Relaxed surfaces of CaCu6O8 (Fm-3m)

Miller indices refer to the conventional cell with roughly a = 9.3 Å. A slab's termination, or an adsorbate's site, needn't be the most stable one. Unless it was free, the lattice is the bulk crystal's, which may come from another functional.

A (111) slab with C added as an adsorbate (1 C, 2 Ca, 12 Cu and 16 O atoms), relaxed in RPBE with the first 19 atoms held:
31
Lattice="6.633 0 0 3.3154 5.7449 0 0 0 24.2766" pbc="T T F"
O 3.316 1.915 6.058
O 6.632 3.83 6.483
Cu 3.316 0.053 6.576
Cu 1.703 2.846 6.576
Cu 4.928 2.846 6.576
O 3.315 0.315 8.528
O 1.93 2.714 8.528
O 4.7 2.714 8.528
Cu 1.657 0.957 9.313
Cu 4.973 0.957 9.313
Cu 3.314 3.829 9.313
Ca 6.631 3.829 9.313
O 6.632 1.601 10.101
O 4.701 4.943 10.101
O 8.56 4.943 10.101
O 6.632 3.83 11.676
Cu 6.632 1.915 12.021
Cu 4.973 4.787 12.021
Cu 8.29 4.787 12.021
O 6.612 0.037 12.376
O 4.956 4.608 13.944
O 6.744 2.051 13.998
O 8.47 4.398 13.988
Cu 6.728 4.82 14.21
Cu 5.183 2.762 14.743
Cu 1.67 2.727 14.919
Ca 3.357 5.743 14.976
O 3.521 2.668 15.725
O 2.004 1.133 16.192
C 3.287 1.408 16.215
O 4.22 0.657 16.547

A (111) slab (2 Ca, 12 Cu and 16 O atoms, net moment 3.8 μB), relaxed in r2SCAN with the first 15 atoms held:
30
Lattice="6.4419 0 0 3.2209 5.6183 0 0 0 24.096" pbc="T T F"
O 3.221 3.386 6.537
O 1.924 1.126 6.559
O 4.517 1.126 6.559
Ca 6.442 0.003 6.962
Cu 3.221 0.047 7.19
Cu 1.649 2.793 7.185
Cu 4.793 2.793 7.185
O 6.442 2.196 7.819
O 5.103 4.523 7.816
O 7.78 4.523 7.816
O 6.442 0.017 9.362
Cu 6.442 1.88 9.698
Cu 4.831 4.689 9.698
Cu 8.052 4.689 9.698
O 6.442 3.743 10.034
O 6.442 1.576 11.581
O 4.566 4.856 11.584
O 8.318 4.856 11.584
Cu 1.608 0.948 12.329
Cu 4.834 0.948 12.329
Cu 3.221 3.764 12.328
Ca 6.442 3.761 12.379
O 3.221 0.338 13.103
O 1.889 2.657 13.097
O 4.553 2.657 13.097
Cu 3.221 0.069 14.985
Cu 1.657 2.795 14.98
Cu 4.785 2.795 14.98
O 6.442 3.765 15.076
O 3.221 1.883 15.506

A (111) slab with F added as an adsorbate (2 Ca, 12 Cu, 1 F and 16 O atoms, net moment 4.6 μB), relaxed in r2SCAN with the first 15 atoms held:
31
Lattice="6.4419 0 0 3.2209 5.6183 0 0 0 24.096" pbc="T T F"
O 3.221 3.386 6.537
O 1.924 1.126 6.559
O 4.517 1.126 6.559
Ca 6.442 0.003 6.962
Cu 3.221 0.047 7.19
Cu 1.649 2.793 7.185
Cu 4.793 2.793 7.185
O 6.442 2.196 7.819
O 5.103 4.523 7.816
O 7.78 4.523 7.816
O 6.442 0.017 9.362
Cu 6.442 1.88 9.698
Cu 4.831 4.689 9.698
Cu 8.052 4.689 9.698
O 6.442 3.743 10.034
O 6.442 1.564 11.577
O 4.573 4.87 11.568
O 8.311 4.87 11.568
Cu 1.6 0.948 12.309
Cu 4.842 0.948 12.309
Cu 3.221 3.79 12.354
Ca 6.442 3.766 12.397
O 3.221 0.357 13.03
O 1.873 2.628 13.033
O 4.569 2.628 13.033
F 3.221 4.649 14.524
Cu 3.221 0.196 14.921
Cu 4.712 3.02 14.909
Cu 8.172 3.02 14.909
O 6.442 3.909 14.961
O 3.221 1.983 15.434

A (111) slab with F added as an adsorbate (2 Ca, 12 Cu, 1 F and 16 O atoms, net moment 4.4 μB), relaxed in r2SCAN with the first 15 atoms held:
31
Lattice="6.4419 0 0 3.2209 5.6183 0 0 0 24.096" pbc="T T F"
O 3.221 3.386 6.537
O 1.924 1.126 6.559
O 4.517 1.126 6.559
Ca 6.442 0.003 6.962
Cu 3.221 0.047 7.19
Cu 1.649 2.793 7.185
Cu 4.793 2.793 7.185
O 6.442 2.196 7.819
O 5.103 4.523 7.816
O 7.78 4.523 7.816
O 6.442 0.017 9.362
Cu 6.442 1.88 9.698
Cu 4.831 4.689 9.698
Cu 8.052 4.689 9.698
O 6.442 3.743 10.034
O 6.442 1.562 11.548
O 4.558 4.839 11.578
O 8.326 4.839 11.578
Cu 1.591 0.927 12.334
Cu 4.851 0.927 12.334
Cu 3.221 3.756 12.3
Ca 6.442 3.728 12.407
O 1.919 2.655 13.017
O 4.522 2.655 13.017
O 3.221 0.314 13.064
F 6.442 1.005 14.457
Cu 1.59 2.551 14.898
Cu 4.852 2.551 14.898
Cu 6.442 5.56 14.932
O 6.442 3.678 14.974
O 3.221 1.735 15.421

A (111) slab with OH added as an adsorbate (2 Ca, 12 Cu, 1 H and 17 O atoms), relaxed in RPBE with the first 15 atoms held:
32
Lattice="6.633 0 0 3.3154 5.7449 0 0 0 24.2766" pbc="T T F"
O 1.975 1.141 6.535
O 4.656 1.141 6.535
O 3.315 3.462 6.535
Ca -0.001 0 6.973
Cu 3.316 0.049 7.191
Cu 1.699 2.848 7.191
Cu 4.931 2.848 7.191
O 6.632 2.227 7.839
O 5.244 4.631 7.839
O 8.019 4.631 7.839
O -0.001 0 9.411
Cu 6.632 1.915 9.756
Cu 4.973 4.787 9.756
Cu 8.29 4.787 9.756
O 6.632 3.83 10.101
O 6.632 1.6 11.666
O 4.719 4.947 11.662
O 8.545 4.947 11.662
Cu 1.667 0.958 12.448
Cu 4.965 0.958 12.448
Cu 3.316 3.828 12.376
Ca 6.632 3.84 12.512
O 1.959 2.715 13.168
O 4.672 2.715 13.168
O 3.316 0.309 13.312
O 6.633 3.801 14.999
Cu 1.7 2.883 15.11
Cu 4.933 2.883 15.109
Cu 3.32 0.084 15.239
O 3.317 2.011 15.619
O 6.65 5.512 17.04
H 3.334 0.651 17.454
